Relaxed point defects in CdCuGaS3 (I-42d)

Each is one defect in a periodic cell, named by the atoms that it adds and removes. Nearby atoms may have rearranged, and its site needn't be the most stable one. Unless it was free, the lattice is the bulk crystal's, which may come from another functional.

Cd in place of one Ga atom (Cd17Cu16Ga15S48, charge -1), loosely relaxed in r2SCAN:
96
Lattice="0 10.9316 0 10.9316 5.4658 0 2.7329 -2.7329 -16.6062" pbc="T T T"
Cd 5.465 0.002 -16.579
Cd 10.965 5.481 -16.58
Cd 10.901 10.915 -16.579
S 4.087 1.393 -14.979
S 9.554 1.385 -14.966
S 6.825 4.083 -14.995
S 12.304 4.072 -14.966
S 4.098 6.848 -14.987
S 9.563 6.847 -14.981
S 6.829 9.531 -14.977
S 12.297 9.543 -14.978
Cu 2.738 -0.008 -13.724
Ga 5.461 2.739 -13.736
Ga 10.928 2.73 -13.719
Cu 2.724 5.473 -13.73
Cu 8.192 5.458 -13.732
Ga 5.459 8.19 -13.722
Ga 10.93 8.193 -13.731
Cu 8.188 10.922 -13.727
S 6.825 1.367 -12.478
S 4.099 4.11 -12.474
S 9.563 4.105 -12.463
S 6.83 6.821 -12.464
S 12.292 6.821 -12.472
S 4.098 9.56 -12.454
S 9.568 9.562 -12.474
S 12.297 12.298 -12.455
Ga 5.468 0.004 -11.191
Cu 2.732 2.73 -11.237
Cu 8.182 2.74 -11.219
Ga 5.463 5.462 -11.184
Ga 10.927 5.468 -11.183
Cu 2.729 8.196 -11.182
Cu 8.208 8.188 -11.221
Ga 10.927 10.925 -11.19
S 4.112 1.383 -9.969
S 12.284 9.546 -9.97
S 6.858 9.587 -9.977
S 9.536 12.273 -9.975
S 6.828 4.11 -9.937
S 12.288 4.125 -9.938
S 4.107 6.805 -9.934
S 9.564 6.821 -9.937
Cd 2.748 0.028 -8.329
Cd 5.468 2.722 -8.297
Cd 2.716 5.435 -8.328
Cd 8.198 5.463 -8.306
Cd 5.489 8.217 -8.339
Cd 10.93 8.205 -8.297
Cd 8.197 10.93 -8.311
Cd 10.908 13.643 -8.341
S 1.225 6.687 -6.82
S 4.246 9.716 -6.822
S 1.378 1.378 -6.68
S 4.094 4.091 -6.683
S 9.571 4.117 -6.695
S 6.832 6.815 -6.695
S 9.503 9.528 -6.686
S 6.902 12.339 -6.686
Ga 2.735 2.737 -5.423
Cu 5.519 5.413 -5.417
Cu 10.886 5.522 -5.417
Cd 2.737 8.2 -5.445
Ga 8.147 8.192 -5.422
Cu 10.88 10.88 -5.421
Cu 5.515 10.996 -5.42
Ga 8.256 13.675 -5.419
S 4.105 1.369 -4.146
S 1.362 4.101 -4.147
S 6.876 4.077 -4.137
S 9.529 6.861 -4.14
S 6.818 9.571 -4.14
S 9.585 12.299 -4.136
S 4.237 6.697 -4.042
S 1.237 9.7 -4.044
Ga 5.484 2.725 -2.884
Cu 2.739 5.437 -2.856
Cu 8.205 5.469 -2.867
Ga 5.489 8.151 -2.863
Ga 10.922 8.209 -2.881
Cu 8.204 10.933 -2.896
Cu 2.738 10.962 -2.858
Ga 10.921 13.714 -2.862
S 1.34 1.402 -1.596
S 4.132 4.06 -1.596
S 1.354 6.843 -1.634
S 6.869 6.842 -1.571
S 4.118 9.55 -1.634
S 9.579 9.577 -1.619
S 6.822 12.284 -1.618
S 9.532 15.019 -1.572
Cd 0.01 5.485 -0.016
Cd 5.475 5.468 -0.01
Cd 10.923 5.463 -0.011
Cd 2.73 8.204 -0.017
Cd 5.454 10.914 -0.013

Ga in place of one S atom (Cd16Cu16Ga17S47, charge +1), relaxed in r2SCAN:
96
Lattice="0 10.9316 0 10.9316 5.4658 0 2.7329 -2.7329 -16.6062" pbc="T T T"
Cd 2.758 2.687 -16.592
Cd 8.19 8.207 -16.58
S 4.079 6.631 -15.157
S 9.557 1.347 -14.971
S 6.849 4.047 -14.995
S 12.35 4.022 -14.966
S 9.575 6.818 -14.977
S 12.284 9.507 -15.001
S 4.146 1.315 -14.938
S 6.77 9.476 -14.925
Cu 2.502 0.19 -13.887
Cu 2.729 5.413 -13.762
Ga 5.311 7.995 -13.82
Ga 5.496 2.742 -13.698
Ga 10.904 2.709 -13.727
Cu 8.198 5.444 -13.737
Ga 10.895 8.217 -13.738
Cu 8.132 10.927 -13.714
S 4.1 4.102 -12.458
S 9.577 4.102 -12.457
S 6.826 6.803 -12.496
S 9.526 9.558 -12.457
S 12.276 12.233 -12.506
S 6.836 1.398 -12.411
S 12.289 6.899 -12.405
Ga 3.999 9.561 -12.443
Cu 8.201 2.769 -11.172
Ga 5.486 5.462 -11.207
Ga 10.909 5.491 -11.19
Cu 8.144 8.183 -11.189
Ga 10.89 10.906 -11.177
Ga 5.314 0.209 -11.089
Cu 2.743 2.788 -11.148
Cu 2.497 8.009 -11.026
S 4.135 6.882 -9.966
S 6.771 9.641 -9.99
S 6.844 4.157 -9.913
S 12.348 4.179 -9.948
S 9.567 6.85 -9.937
S 12.284 9.622 -9.915
S 9.579 12.308 -9.934
S 4.088 1.574 -9.747
Cd 2.749 5.507 -8.312
Cd 8.224 5.501 -8.283
Cd 10.946 8.215 -8.287
Cd 5.519 8.264 -8.295
Cd 8.177 10.926 -8.337
Cd 10.955 13.672 -8.302
Cd 2.785 0.057 -8.25
Cd 5.55 2.861 -8.166
S 1.368 1.375 -6.662
S 9.572 4.105 -6.686
S 1.395 6.852 -6.676
S 6.849 6.85 -6.678
S 4.094 9.562 -6.665
S 9.546 9.583 -6.696
S 6.879 12.296 -6.662
S 4.061 4.172 -6.637
Ga 2.734 2.743 -5.425
Cu 5.489 5.492 -5.389
Cu 10.938 5.459 -5.398
Ga 2.747 8.201 -5.4
Ga 8.212 8.212 -5.427
Cu 5.479 10.933 -5.415
Cu 10.941 10.933 -5.433
Ga 8.227 13.665 -5.415
S 4.108 1.373 -4.169
S 1.361 4.098 -4.165
S 6.848 4.103 -4.159
S 9.566 6.833 -4.158
S 6.855 9.576 -4.152
S 9.579 12.288 -4.154
S 4.116 6.839 -4.129
S 1.374 9.562 -4.137
Ga 5.482 2.726 -2.897
Cu 2.751 5.437 -2.914
Cu 8.204 5.472 -2.896
Ga 5.498 8.209 -2.883
Ga 10.938 8.194 -2.893
Cu 2.75 10.939 -2.9
Cu 8.215 10.937 -2.878
Ga 10.94 13.646 -2.88
S 1.338 6.763 -1.658
S 1.363 1.369 -1.639
S 4.115 4.074 -1.636
S 6.834 6.825 -1.615
S 9.59 9.549 -1.622
S 4.146 9.578 -1.641
S 6.812 12.286 -1.623
S 9.569 15.011 -1.644
Cd 2.818 8.086 -0.129
Cd 0.047 10.875 -0.056
Cd 2.79 2.667 -0.008
Cd 5.482 5.427 -0.021
Cd 8.22 8.188 -0.004
Cd 8.204 13.651 -0.017

Ga in place of one S atom (Cd16Cu16Ga17S47, charge +3), relaxed in r2SCAN:
96
Lattice="0 10.9316 0 10.9316 5.4658 0 2.7329 -2.7329 -16.6062" pbc="T T T"
S 4.135 1.318 -14.971
S 9.534 1.355 -15.019
S 12.324 3.991 -14.958
S 6.812 4.083 -14.994
S 4.084 6.764 -15.048
S 9.567 6.816 -14.978
S 6.825 9.526 -14.98
S 12.29 9.518 -15.008
Cu 2.44 0.269 -13.961
Ga 5.635 7.949 -13.931
Cu 2.721 5.431 -13.769
Ga 10.907 8.214 -13.755
Ga 10.827 2.691 -13.733
Ga 5.436 2.769 -13.736
Cu 8.184 5.443 -13.731
Cu 8.218 10.887 -13.747
Ga 3.377 9.205 -12.887
S 6.886 1.393 -12.526
S 4.073 4.105 -12.463
S 9.552 9.55 -12.458
S 12.236 12.228 -12.52
S 9.54 4.092 -12.448
S 6.855 6.806 -12.425
S 12.264 6.875 -12.403
Cu 8.181 2.731 -11.164
Cu 2.717 2.786 -11.176
Ga 5.44 5.437 -11.175
Ga 10.877 5.473 -11.17
Cu 8.225 8.183 -11.185
Ga 10.89 10.879 -11.136
Cu 2.432 7.969 -11.012
Ga 5.834 0.42 -10.828
S 4.105 6.871 -9.964
S 4.084 1.404 -9.915
S 6.799 4.108 -9.92
S 12.307 4.153 -9.937
S 9.555 6.815 -9.907
S 6.833 9.583 -9.948
S 12.291 9.585 -9.903
S 9.564 12.282 -9.923
Cd 8.19 5.448 -8.276
Cd 2.73 5.492 -8.286
Cd 5.462 8.216 -8.252
Cd 10.942 8.177 -8.268
Cd 10.931 13.655 -8.272
Cd 2.769 -0.011 -8.242
Cd 5.458 2.799 -8.2
Cd 8.254 10.915 -8.238
S 1.391 1.354 -6.674
S 4.058 4.141 -6.652
S 9.56 4.095 -6.682
S 1.387 6.843 -6.669
S 6.844 6.833 -6.685
S 9.576 9.538 -6.659
S 6.85 12.29 -6.688
S 4.099 9.558 -6.649
Ga 2.733 2.728 -5.415
Cu 5.48 5.475 -5.403
Cu 10.939 5.457 -5.42
Ga 2.739 8.191 -5.395
Ga 8.201 8.185 -5.416
Cu 5.486 10.933 -5.409
Cu 10.944 10.933 -5.419
Ga 8.204 13.658 -5.426
S 4.111 1.364 -4.167
S 1.364 4.094 -4.164
S 6.841 4.1 -4.168
S 9.569 6.813 -4.164
S 1.366 9.56 -4.152
S 6.847 9.564 -4.158
S 9.567 12.284 -4.169
S 4.112 6.826 -4.141
Ga 5.48 2.728 -2.91
Cu 2.743 5.445 -2.917
Cu 8.203 5.461 -2.91
Ga 5.486 8.199 -2.897
Ga 10.931 8.187 -2.916
Cu 2.753 10.922 -2.923
Cu 8.216 10.927 -2.903
Ga 10.929 13.649 -2.909
S 1.364 1.357 -1.666
S 1.334 6.784 -1.661
S 9.566 15.005 -1.653
S 4.119 4.087 -1.649
S 6.833 6.818 -1.633
S 9.584 9.543 -1.64
S 4.125 9.567 -1.641
S 6.831 12.293 -1.65
Cd 2.756 2.695 -0.077
Cd 2.765 8.116 -0.124
Cd 8.182 8.216 -0.05
Cd 0.03 10.892 -0.114
Cd 5.45 5.466 -0.043
Cd 5.511 10.915 -0.046
Cd 10.934 10.898 -0.026
Cd 8.203 13.648 -0.039

Ga in place of one S atom (Cd16Cu16Ga17S47, charge -1), relaxed in r2SCAN:
96
Lattice="0 10.9316 0 10.9316 5.4658 0 2.7329 -2.7329 -16.6062" pbc="T T T"
Cd 5.493 -0.058 -16.576
Cd 2.764 2.655 -16.552
S 12.242 4.026 -15.09
S 4.155 6.719 -15.074
S 9.573 1.347 -15.004
S 6.825 4.022 -15.016
S 9.572 6.811 -15.006
S 6.868 9.508 -15.012
S 12.281 9.508 -14.999
S 4.089 1.268 -14.894
Cu 2.402 0.1 -13.846
Cu 2.762 5.43 -13.787
Cu 8.222 5.388 -13.768
Ga 5.492 2.694 -13.691
Ga 10.928 2.704 -13.749
Ga 10.86 8.22 -13.734
Cu 8.141 10.946 -13.748
Ga 5.406 8.204 -13.627
S 4.111 4.096 -12.466
S 9.611 4.086 -12.464
S 6.91 6.744 -12.499
Ga 3.751 9.553 -12.469
S 9.483 9.559 -12.463
S 12.246 12.202 -12.505
S 6.9 1.428 -12.434
S 12.239 6.917 -12.423
Ga 5.393 -0.022 -11.294
Cu 2.761 2.75 -11.157
Cu 8.212 2.791 -11.17
Ga 5.499 5.485 -11.235
Ga 10.928 5.472 -11.181
Cu 8.145 8.168 -11.182
Ga 10.864 10.896 -11.195
Cu 2.41 8.087 -11.069
S 4.095 6.912 -10.033
S 4.142 1.464 -9.857
S 6.824 4.152 -9.909
S 9.572 6.829 -9.927
S 6.857 9.601 -9.921
S 12.278 9.6 -9.932
S 9.562 12.296 -9.926
S 12.229 4.144 -9.832
Cd 2.766 5.519 -8.381
Cd 2.803 0.058 -8.329
Cd 5.484 2.78 -8.253
Cd 8.208 5.489 -8.306
Cd 5.496 8.236 -8.346
Cd 10.955 8.191 -8.304
Cd 8.192 10.915 -8.305
Cd 10.881 13.644 -8.254
S 1.392 1.356 -6.674
S 4.055 4.148 -6.679
S 9.529 4.111 -6.656
S 1.401 6.823 -6.694
S 6.837 6.843 -6.687
S 4.088 9.552 -6.691
S 9.567 9.554 -6.678
S 6.864 12.302 -6.666
Ga 2.737 2.738 -5.439
Cu 5.478 5.466 -5.423
Cu 10.944 5.459 -5.413
Ga 2.739 8.195 -5.437
Ga 8.208 8.192 -5.439
Cu 5.472 10.92 -5.433
Cu 10.949 10.927 -5.432
Ga 8.199 13.659 -5.409
S 4.106 1.363 -4.174
S 1.366 4.084 -4.165
S 6.823 4.092 -4.153
S 4.096 6.823 -4.165
S 9.568 6.826 -4.158
S 1.37 9.544 -4.153
S 6.845 9.558 -4.168
S 9.578 12.284 -4.168
Ga 5.462 2.718 -2.884
Cu 2.745 5.442 -2.911
Cu 8.21 5.452 -2.902
Ga 5.469 8.19 -2.914
Ga 10.942 8.182 -2.885
Cu 2.743 10.93 -2.904
Cu 8.218 10.918 -2.904
Ga 10.942 13.63 -2.879
S 6.796 6.805 -1.665
S 4.13 9.547 -1.661
S 6.832 12.285 -1.656
S 1.359 1.359 -1.634
S 4.097 4.067 -1.633
S 1.332 6.757 -1.643
S 9.596 9.554 -1.635
S 9.591 15.011 -1.649
Cd 2.758 8.13 -0.071
Cd 8.165 8.187 -0.064
Cd 5.474 5.422 -0.017
Cd 0.076 10.846 0.001
Cd 5.47 10.921 -0.019
Cd 8.215 13.645 -0.022

Ga in place of one S atom (Cd16Cu16Ga17S47, charge -3), loosely relaxed in r2SCAN:
96
Lattice="0 10.9316 0 10.9316 5.4658 0 2.7329 -2.7329 -16.6062" pbc="T T T"
Cd 2.83 -2.611 -16.59
Cd 2.985 2.687 -16.576
Cd 5.43 5.393 -16.572
Cd 11.101 5.526 -16.605
Cd 8.22 8.152 -16.589
Cd 5.4 0.217 -16.54
S 9.436 1.332 -14.99
S 6.887 4.163 -14.961
S 9.655 6.828 -14.982
S 4.089 6.857 -14.97
S 6.888 9.454 -14.958
S 12.254 9.632 -14.993
Ga 3.761 1.071 -14.894
S 12.205 3.968 -14.935
Ga 5.325 2.583 -13.983
Ga 10.813 2.649 -13.739
Cu 2.721 5.458 -13.7
Cu 8.249 5.498 -13.718
Ga 5.503 8.173 -13.729
Ga 11.005 8.214 -13.749
Cu 8.153 10.858 -13.664
Cu 2.562 -0.287 -13.49
S 6.888 1.357 -12.411
S 4.118 4.144 -12.445
S 9.544 4.094 -12.419
S 6.849 6.812 -12.415
S 12.282 6.797 -12.394
S 4.14 9.456 -12.351
S 9.59 9.523 -12.425
S 12.255 12.292 -12.441
Ga 5.512 0.017 -11.233
Cu 8.196 2.727 -11.164
Cu 2.76 2.763 -11.233
Ga 5.43 5.459 -11.193
Ga 10.881 5.492 -11.159
Cu 2.662 8.175 -11.163
Cu 8.192 8.2 -11.17
Ga 10.933 10.907 -11.181
S 4.111 1.346 -9.951
S 6.821 4.117 -9.91
S 12.27 4.128 -9.909
S 4.092 6.819 -9.876
S 9.522 6.833 -9.86
S 6.837 9.587 -9.9
S 12.302 9.56 -9.915
S 9.597 12.277 -9.903
Cd 2.744 0.018 -8.335
Cd 5.454 2.721 -8.333
Cd 2.742 5.441 -8.299
Cd 8.149 5.463 -8.286
Cd 5.464 8.214 -8.312
Cd 10.914 8.226 -8.292
Cd 8.205 10.941 -8.311
Cd 10.962 13.647 -8.3
S 1.406 1.401 -6.704
S 4.104 4.089 -6.674
S 9.565 4.102 -6.715
S 1.404 6.827 -6.672
S 6.834 6.859 -6.668
S 4.08 9.581 -6.696
S 9.541 9.585 -6.66
S 6.855 12.317 -6.695
Cu 10.923 5.507 -5.473
Ga 2.743 2.743 -5.407
Cu 5.474 5.468 -5.413
Ga 2.743 8.213 -5.425
Ga 8.195 8.208 -5.409
Cu 5.476 10.937 -5.442
Cu 10.934 10.954 -5.408
Ga 8.216 13.684 -5.448
S 4.127 1.37 -4.182
S 1.369 4.105 -4.171
S 6.879 4.118 -4.181
S 9.563 6.834 -4.183
S 4.118 6.853 -4.168
S 1.369 9.615 -4.233
S 6.811 9.569 -4.172
S 9.567 12.341 -4.175
Ga 5.498 2.752 -2.91
Cu 2.735 5.489 -2.909
Cu 8.205 5.497 -2.865
Ga 5.477 8.203 -2.852
Ga 10.929 8.198 -2.876
Cu 2.765 10.914 -2.929
Cu 8.181 10.966 -2.929
Ga 10.929 13.75 -2.912
S 1.387 1.36 -1.731
S 4.161 4.105 -1.724
S 1.342 6.92 -1.738
S 9.579 9.612 -1.734
S 6.846 6.873 -1.592
S 4.101 9.55 -1.628
S 6.814 12.303 -1.642
S 9.602 15.085 -1.603
Cd 5.375 5.496 -0.005
Cd 8.174 13.702 0.001

Ga in place of one S atom (Cd16Cu16Ga17S47, charge -2, atomic moments summing to 0.6 μB), loosely relaxed in r2SCAN:
96
Lattice="0 10.9316 0 10.9316 5.4658 0 2.7329 -2.7329 -16.6062" pbc="T T T"
Cd 2.792 -2.653 -16.593
Cd 8.171 2.733 -16.596
Cd 5.471 5.424 -16.57
Cd 11 5.524 -16.598
Cd 8.149 8.27 -16.559
Cd 11.012 10.888 -16.565
S 9.504 1.288 -15.001
S 12.185 3.984 -14.962
S 6.924 4.158 -14.965
S 4.088 6.849 -14.979
S 9.599 6.89 -14.998
S 12.402 9.464 -15.041
S 6.711 9.606 -15.031
Ga 3.812 1.161 -14.717
Ga 5.43 2.669 -13.858
Ga 11.009 8.199 -13.75
Ga 10.834 2.644 -13.732
Cu 2.725 5.427 -13.728
Cu 8.25 5.523 -13.717
Ga 5.46 8.215 -13.743
Cu 8.125 10.855 -13.715
Cu 2.513 -0.27 -13.507
S 6.837 6.854 -12.453
S 9.586 9.538 -12.476
S 12.274 12.265 -12.462
S 6.899 1.363 -12.405
S 9.539 4.09 -12.437
S 4.136 4.158 -12.422
S 12.252 6.797 -12.366
S 4.105 9.482 -12.353
Ga 5.505 0.013 -11.217
Cu 8.205 2.737 -11.154
Cu 2.765 2.76 -11.219
Ga 5.45 5.499 -11.181
Cu 2.656 8.163 -11.164
Cu 8.202 8.21 -11.2
Ga 10.926 10.903 -11.193
Ga 10.861 5.47 -11.143
S 4.111 1.344 -9.944
S 6.823 4.131 -9.914
S 12.26 4.113 -9.907
S 4.087 6.826 -9.877
S 9.513 6.834 -9.873
S 6.84 9.578 -9.913
S 12.293 9.56 -9.924
S 9.597 12.271 -9.911
Cd 2.733 0.009 -8.334
Cd 5.458 2.729 -8.328
Cd 2.733 5.438 -8.3
Cd 8.159 5.459 -8.274
Cd 5.463 8.218 -8.306
Cd 10.916 8.212 -8.294
Cd 8.202 10.932 -8.312
Cd 10.955 13.63 -8.288
S 1.405 1.393 -6.696
S 4.102 4.092 -6.672
S 9.568 4.095 -6.703
S 1.407 6.823 -6.661
S 6.834 6.858 -6.671
S 4.081 9.588 -6.693
S 9.548 9.581 -6.664
S 6.859 12.315 -6.695
Cu 10.941 5.486 -5.461
Ga 2.748 2.74 -5.406
Cu 5.476 5.468 -5.414
Ga 2.749 8.217 -5.424
Ga 8.195 8.208 -5.418
Cu 5.476 10.944 -5.436
Cu 10.941 10.94 -5.401
Ga 8.219 13.674 -5.44
S 4.13 1.374 -4.163
S 1.37 4.094 -4.154
S 6.874 4.111 -4.178
S 9.558 6.815 -4.193
S 4.126 6.862 -4.167
S 1.378 9.603 -4.199
S 6.819 9.575 -4.171
S 9.577 12.329 -4.163
Ga 5.514 2.743 -2.893
Cu 2.746 5.492 -2.916
Cu 8.208 5.481 -2.871
Ga 5.479 8.214 -2.851
Ga 10.911 8.173 -2.898
Cu 2.769 10.922 -2.904
Cu 8.172 10.974 -2.924
Ga 10.939 13.727 -2.896
S 1.365 1.355 -1.705
S 4.183 4.127 -1.716
S 1.37 6.912 -1.702
S 9.548 9.575 -1.729
S 6.841 6.857 -1.608
S 4.122 9.571 -1.61
S 6.832 12.309 -1.615
S 9.594 15.06 -1.605
Cd 2.488 3.097 -0.082
Cd 0.315 5.216 -0.126

Ga in place of one Cu atom (Cd16Cu15Ga17S48, charge +2), loosely relaxed in r2SCAN:
96
Lattice="0 10.9316 0 10.9316 5.4658 0 2.7329 -2.7329 -16.6062" pbc="T T T"
S 4.09 1.36 -14.981
S 9.567 1.366 -14.972
S 6.824 4.07 -14.98
S 12.299 4.094 -15.005
S 4.092 6.834 -15.005
S 9.56 6.854 -14.979
S 6.816 9.559 -14.972
S 12.299 9.568 -14.981
Ga 5.455 2.715 -13.752
Ga 10.885 2.794 -13.808
Ga 5.503 8.132 -13.801
Ga 10.93 8.212 -13.755
Cu 2.7 0.011 -13.736
Cu 2.759 5.448 -13.74
Cu 8.192 5.459 -13.737
Cu 8.191 10.926 -13.718
S 6.818 1.354 -12.457
S 4.091 4.088 -12.461
S 9.546 4.087 -12.458
S 6.848 6.839 -12.456
S 12.299 6.842 -12.463
S 4.079 9.553 -12.473
S 9.577 9.579 -12.457
S 12.314 12.312 -12.474
Ga 5.492 5.434 -11.253
Ga 10.898 5.495 -11.255
Cu 2.728 2.73 -11.196
Cu 8.166 2.734 -11.191
Ga 2.73 8.198 -11.19
Cu 8.23 8.197 -11.193
Ga 5.496 0.038 -11.124
Ga 10.903 10.894 -11.124
S 4.086 1.354 -9.925
S 6.805 4.13 -9.931
S 12.313 4.094 -9.929
S 4.076 6.835 -9.928
S 9.588 6.799 -9.93
S 6.832 9.563 -9.936
S 12.309 9.575 -9.925
S 9.564 12.298 -9.935
Cd 5.468 2.735 -8.28
Cd 8.196 5.466 -8.294
Cd 10.927 8.192 -8.279
Cd 8.196 10.931 -8.282
Cd 2.787 0.034 -8.234
Cd 2.675 5.427 -8.233
Cd 5.51 8.256 -8.232
Cd 10.883 13.606 -8.231
S 1.378 1.367 -6.674
S 4.093 4.101 -6.674
S 9.55 4.112 -6.678
S 1.387 6.843 -6.65
S 6.851 6.827 -6.676
S 4.086 9.562 -6.651
S 9.552 9.564 -6.68
S 6.848 12.303 -6.678
Ga 2.737 2.734 -5.406
Cu 5.47 5.468 -5.408
Cu 10.936 5.465 -5.407
Ga 2.739 8.201 -5.376
Ga 8.204 8.2 -5.408
Cu 5.477 10.938 -5.403
Cu 10.93 10.925 -5.409
Ga 8.201 13.667 -5.41
S 4.107 1.369 -4.153
S 1.371 4.103 -4.154
S 6.837 4.106 -4.156
S 9.569 6.829 -4.155
S 6.839 9.57 -4.151
S 9.566 12.294 -4.158
S 4.11 6.827 -4.142
S 1.366 9.572 -4.142
Ga 5.474 2.736 -2.884
Cu 2.739 5.462 -2.888
Cu 8.202 5.471 -2.894
Ga 5.476 8.202 -2.878
Ga 10.934 8.2 -2.887
Cu 2.744 10.936 -2.892
Cu 8.203 10.937 -2.89
Ga 10.929 13.659 -2.883
S 1.357 1.369 -1.639
S 4.118 4.095 -1.628
S 1.347 6.822 -1.636
S 6.824 6.832 -1.626
S 4.115 9.563 -1.629
S 9.585 9.57 -1.635
S 6.818 12.297 -1.629
S 9.574 15.026 -1.637
Cd 2.726 2.735 -0.03
Cd 5.469 5.462 -0.016
Cd 10.93 5.466 -0.044
Cd 2.743 8.173 -0.036
Cd 8.186 8.228 -0.033
Cd 5.459 10.938 -0.016
Cd 10.929 10.931 -0.01
Cd 8.199 13.665 -0.029

Ga in place of one Cu atom (Cd16Cu15Ga17S48, charge +1, atomic moments summing to 0.7 μB), relaxed in r2SCAN:
96
Lattice="0 10.9316 0 10.9316 5.4658 0 2.7329 -2.7329 -16.6062" pbc="T T T"
S 4.092 1.374 -14.991
S 9.546 1.379 -15
S 6.82 4.079 -14.995
S 12.295 4.086 -14.994
S 4.095 6.843 -14.995
S 9.563 6.843 -14.994
S 6.84 9.546 -15.002
S 12.296 9.555 -14.989
Ga 5.461 2.721 -13.753
Ga 10.883 2.767 -13.79
Ga 5.509 8.158 -13.788
Ga 10.924 8.203 -13.757
Cu 2.702 0.012 -13.733
Cu 2.755 5.448 -13.731
Cu 8.191 5.458 -13.744
Cu 8.192 10.926 -13.731
S 6.848 1.378 -12.474
S 4.107 4.084 -12.461
S 9.553 4.105 -12.468
S 6.844 6.824 -12.467
S 12.285 6.847 -12.464
S 4.148 9.606 -12.518
S 9.545 9.551 -12.475
S 12.243 12.254 -12.515
Ga 5.501 0.052 -11.168
Cu 2.729 2.73 -11.198
Cu 8.223 2.715 -11.203
Ga 5.548 5.378 -11.221
Ga 10.845 5.554 -11.22
Cu 8.169 8.215 -11.2
Ga 10.888 10.877 -11.167
Ga 2.728 8.199 -11.093
S 4.098 1.36 -9.934
S 6.878 4.063 -9.924
S 12.162 4.237 -9.851
S 4.229 6.696 -9.852
S 9.515 6.868 -9.921
S 6.815 9.59 -9.933
S 12.296 9.57 -9.935
S 9.577 12.273 -9.932
Cd 2.765 0.043 -8.254
Cd 5.467 2.739 -8.286
Cd 2.698 5.421 -8.255
Cd 8.195 5.466 -8.292
Cd 10.928 8.19 -8.285
Cd 8.197 10.932 -8.287
Cd 5.517 8.229 -8.242
Cd 10.877 13.634 -8.243
S 1.38 1.378 -6.66
S 4.091 4.091 -6.66
S 9.538 4.111 -6.658
S 1.386 6.839 -6.669
S 6.863 6.828 -6.655
S 4.084 9.563 -6.667
S 9.552 9.564 -6.673
S 6.847 12.302 -6.673
Ga 2.738 2.733 -5.396
Cu 5.47 5.466 -5.409
Cu 10.938 5.465 -5.408
Ga 2.738 8.198 -5.4
Ga 8.21 8.2 -5.401
Cu 5.473 10.934 -5.413
Cu 10.935 10.929 -5.417
Ga 8.195 13.665 -5.407
S 9.569 12.293 -4.157
S 4.107 1.36 -4.146
S 1.37 4.108 -4.149
S 6.832 4.103 -4.147
S 4.106 6.829 -4.149
S 9.575 6.831 -4.145
S 1.369 9.567 -4.148
S 6.838 9.573 -4.15
Ga 5.469 2.733 -2.88
Cu 2.738 5.468 -2.888
Cu 8.203 5.469 -2.891
Ga 5.474 8.2 -2.886
Ga 10.939 8.203 -2.883
Cu 2.739 10.931 -2.889
Cu 8.206 10.936 -2.889
Ga 10.931 13.66 -2.888
S 1.356 1.369 -1.634
S 4.108 4.091 -1.633
S 1.349 6.831 -1.635
S 6.822 6.834 -1.633
S 4.115 9.558 -1.634
S 9.586 9.566 -1.633
S 6.827 12.304 -1.632
S 9.58 15.026 -1.635
Cd 2.728 2.733 -0.015
Cd 5.453 5.472 -0.028
Cd 10.93 5.467 -0.027
Cd 2.732 8.191 -0.026
Cd 8.196 8.211 -0.025
Cd 5.475 10.928 -0.028
Cd 10.931 10.934 -0.013
Cd 8.201 13.669 -0.015

Ga in place of one Cd atom (Cd15Cu16Ga17S48, charge +1), loosely relaxed in r2SCAN:
96
Lattice="0 10.9316 0 10.9316 5.4658 0 2.7329 -2.7329 -16.6062" pbc="T T T"
Cd 5.485 -0.008 -16.577
Cd 10.913 10.941 -16.579
S 12.394 3.981 -15.133
S 4 6.952 -15.138
S 4.101 1.379 -14.992
S 9.541 1.393 -14.988
S 6.799 4.104 -14.985
S 9.593 6.819 -14.982
S 6.852 9.533 -14.99
S 12.293 9.548 -14.995
Cu 2.719 -0.04 -13.783
Cu 2.74 5.511 -13.796
Ga 5.447 2.739 -13.723
Ga 10.95 2.693 -13.748
Cu 8.192 5.46 -13.729
Ga 5.443 8.236 -13.747
Ga 10.944 8.19 -13.726
Cu 8.194 10.926 -13.717
S 6.823 1.369 -12.468
S 4.075 4.139 -12.497
S 9.602 4.097 -12.505
S 6.792 6.831 -12.503
S 12.315 6.795 -12.494
S 4.079 9.565 -12.469
S 9.572 9.558 -12.466
S 12.314 12.297 -12.469
Ga 5.459 0.004 -11.183
Cu 2.731 2.732 -11.235
Cu 8.22 2.739 -11.231
Ga 5.452 5.468 -11.185
Ga 10.94 5.46 -11.187
Cu 2.73 8.196 -11.186
Cu 8.176 8.187 -11.228
Ga 10.935 10.925 -11.184
S 6.837 4.111 -9.959
S 9.561 6.818 -9.956
S 4.1 1.369 -9.943
S 12.291 4.107 -9.925
S 4.097 6.814 -9.919
S 6.829 9.577 -9.94
S 12.302 9.567 -9.942
S 9.568 12.283 -9.94
Cd 2.738 0.007 -8.312
Cd 5.475 2.739 -8.306
Cd 2.732 5.448 -8.291
Cd 8.198 5.465 -8.317
Cd 5.466 8.201 -8.296
Cd 10.918 8.203 -8.309
Cd 8.194 10.935 -8.298
Cd 10.937 13.646 -8.295
S 1.381 1.373 -6.683
S 4.096 4.091 -6.654
S 9.553 4.099 -6.683
S 1.381 6.819 -6.653
S 6.853 6.83 -6.674
S 4.086 9.573 -6.671
S 9.56 9.577 -6.657
S 6.844 12.307 -6.657
Ga 2.736 2.72 -5.418
Cu 5.483 5.462 -5.395
Cu 10.938 5.466 -5.426
Ga 2.738 8.201 -5.425
Ga 8.203 8.198 -5.425
Cu 5.458 10.94 -5.392
Cu 10.935 10.934 -5.361
Ga 8.203 13.679 -5.419
S 4.076 1.355 -4.105
S 1.366 4.058 -4.109
S 6.861 4.111 -4.11
S 4.099 6.833 -4.147
S 9.564 6.808 -4.141
S 1.372 9.587 -4.142
S 6.845 9.569 -4.146
S 9.573 12.342 -4.108
Ga 5.47 2.734 -2.871
Cu 2.738 5.464 -2.89
Ga 5.472 8.2 -2.891
Ga 10.896 8.173 -2.868
Cu 8.208 10.937 -2.887
Ga 10.972 13.692 -2.864
Cu 8.238 5.459 -2.827
Cu 2.693 10.949 -2.825
S 4.091 4.077 -1.617
S 1.354 6.831 -1.627
S 6.806 6.829 -1.618
S 4.129 9.568 -1.624
S 9.582 9.561 -1.625
S 6.845 12.318 -1.618
S 1.247 1.27 -1.473
S 9.687 15.13 -1.472
Cd 0.001 5.464 -0.001
Cd 5.426 5.48 -0.003
Ga 10.93 5.47 0.001
Cd 2.737 8.197 -0.031
Cd 8.196 8.202 -0.027
Cd 5.507 10.915 -0.004
